Relaxed structures: In0.4375Ga0.5625As0.1875P0.8125/In0.5625Al0.25Ga0.1875As0.0625P0.9375 on GaAs(001)

Each layer is strained to the substrate's lattice, and an alloy is one quasirandom cell.

Bulk In0.5625Al0.25Ga0.1875As0.0625P0.9375, strained in its (001) plane (4 Al, 1 As, 3 Ga, 9 In and 15 P atoms), relaxed in r2SCAN+rVV10:
32
Lattice="7.9917 0 0 0 7.9917 0 0 0 11.5109" pbc="T T T"
Al 0.016 4.044 0.68
Ga 3.987 4.042 0.692
Ga 4.015 7.945 0.668
In 7.975 7.934 0.656
P 5.998 4.012 1.955
P 2 4.107 2.039
P 5.887 7.985 2.069
As 2.105 7.889 2.166
In 5.95 2.042 3.545
In 5.956 5.958 3.544
In 2.031 2.081 3.583
Al 2.034 5.911 3.575
P 0.092 5.982 4.903
P 7.976 1.999 5.048
P 3.904 5.876 5.025
P 4.002 2.112 5.165
In 0.007 4.044 6.513
Ga 3.988 4.047 6.513
In 0.016 7.935 6.503
In 3.98 7.943 6.505
P 2.108 4.099 7.94
P 5.884 4.112 7.919
P 5.993 7.887 8.033
P 1.998 7.891 8.058
In 2.034 2.033 9.4
In 5.956 2.042 9.392
Al 2.033 5.959 9.401
Al 5.963 5.959 9.391
P 7.99 5.867 10.668
P 4.002 5.985 10.781
P 0.006 2.109 10.868
P 3.99 2.002 10.974

A superlattice of the two layers (6 Al, 6 As, 18 Ga, 24 In and 42 P atoms), relaxed in r2SCAN:
96
Lattice="7.9917 0 0 0 7.9917 0 0 0 34.329" pbc="T T T"
Ga 4.041 7.958 0.696
In 7.948 7.964 0.711
In 4.007 4.015 0.822
In 7.977 4.026 0.785
As 2.105 7.909 2.157
P 5.883 7.976 2.199
P 1.986 4.082 2.311
P 6 3.99 2.36
Ga 5.951 1.95 3.616
Ga 2.029 5.997 3.65
Ga 5.961 6.024 3.587
In 2.022 1.991 3.702
P 7.969 6.093 4.875
P 7.858 1.889 5.019
P 4.02 5.993 4.979
P 4.115 1.999 5.123
Ga 7.919 7.934 6.343
Ga 4.066 4.049 6.372
In 7.928 4.041 6.372
Ga 4.059 7.942 6.358
As 1.992 7.908 7.69
P 5.992 7.884 7.725
As 2.106 4.081 7.819
P 5.883 4.103 7.845
In 5.956 1.963 9.197
Ga 5.961 6.031 9.187
In 2.034 1.951 9.294
Ga 2.032 6.045 9.261
P 7.959 6.003 10.485
P 4.034 6.118 10.603
P 7.961 2.013 10.705
P 4.028 1.88 10.821
In 4.024 4.059 12.101
In 7.951 4.074 12.137
Ga 4.07 7.934 12.149
In 7.909 7.937 12.118
As 2.08 7.868 13.548
P 2.01 4.121 13.592
P 5.965 4.011 13.7
P 5.9 7.971 13.673
In 2.017 2.031 14.984
Ga 5.949 2.008 15.006
Ga 2.028 5.955 15.039
Ga 5.96 5.982 15.011
P 7.983 5.915 16.288
P 7.893 2.084 16.362
P 4.005 5.984 16.39
P 4.07 2.006 16.46
Al 7.981 4.022 17.717
Ga 4.036 7.972 17.727
Ga 4.008 4.018 17.753
In 7.964 7.972 17.762
P 6.002 4.007 19.033
P 1.992 4.08 19.069
P 5.878 0.003 19.163
As 2.121 7.911 19.223
In 5.949 2.048 20.631
Al 2.035 5.903 20.603
In 5.957 5.957 20.615
In 2.03 2.086 20.656
P 0.104 5.98 21.954
P 7.979 1.999 22.122
P 3.894 5.872 22.077
P 3.998 2.114 22.24
In 0.012 4.049 23.577
Ga 3.986 4.051 23.576
In 0.022 7.928 23.566
In 3.979 7.937 23.567
P 2.11 4.102 25.002
P 5.886 4.116 24.977
P 2 7.889 25.125
P 5.997 7.885 25.096
In 2.036 2.038 26.459
In 5.959 2.047 26.455
Al 2.035 5.956 26.464
Al 5.966 5.955 26.453
P 0.003 5.849 27.726
P 4.003 5.98 27.839
P 0.011 2.126 27.931
P 3.989 2.006 28.035
Ga 4.016 7.941 29.23
In 7.982 7.932 29.19
Al 0.027 4.048 29.281
Ga 3.986 4.045 29.271
P 5.99 4.015 30.539
P 5.906 7.976 30.601
P 2.021 4.117 30.656
As 2.091 7.875 30.711
In 2.036 2.045 32.145
In 5.952 2.016 32.089
In 5.96 5.977 32.109
Al 2.041 5.945 32.184
P 0.076 5.968 33.498
P 7.971 2.024 33.591
P 3.934 6.041 33.622
P 4.015 1.932 33.714
